Relaxed structures from a DFT study of the gas-phase abstraction TaBr5 + SiCl3 → TaBr4 + SiBrCl3

They can include metastable forms and fragments. Learned potentials proposed many of the starting structures.

The products' complex (5 Br, 3 Cl, 1 Si and 1 Ta atoms, doublet), relaxed in ωB97X-D3(BJ):
10
pbc="F F F"
Ta -0.916 0.572 1.087
Br -2.284 -1.209 0.064
Br 1.103 -1.455 0.697
Br 1.122 1.955 1.253
Br -2.531 2.382 0.898
Br -1.163 -0.041 3.426
Cl 3.005 -0.041 -1.778
Si 1.166 -0.728 -1.387
Cl -0.171 0.799 -1.648
Cl 0.668 -2.233 -2.611
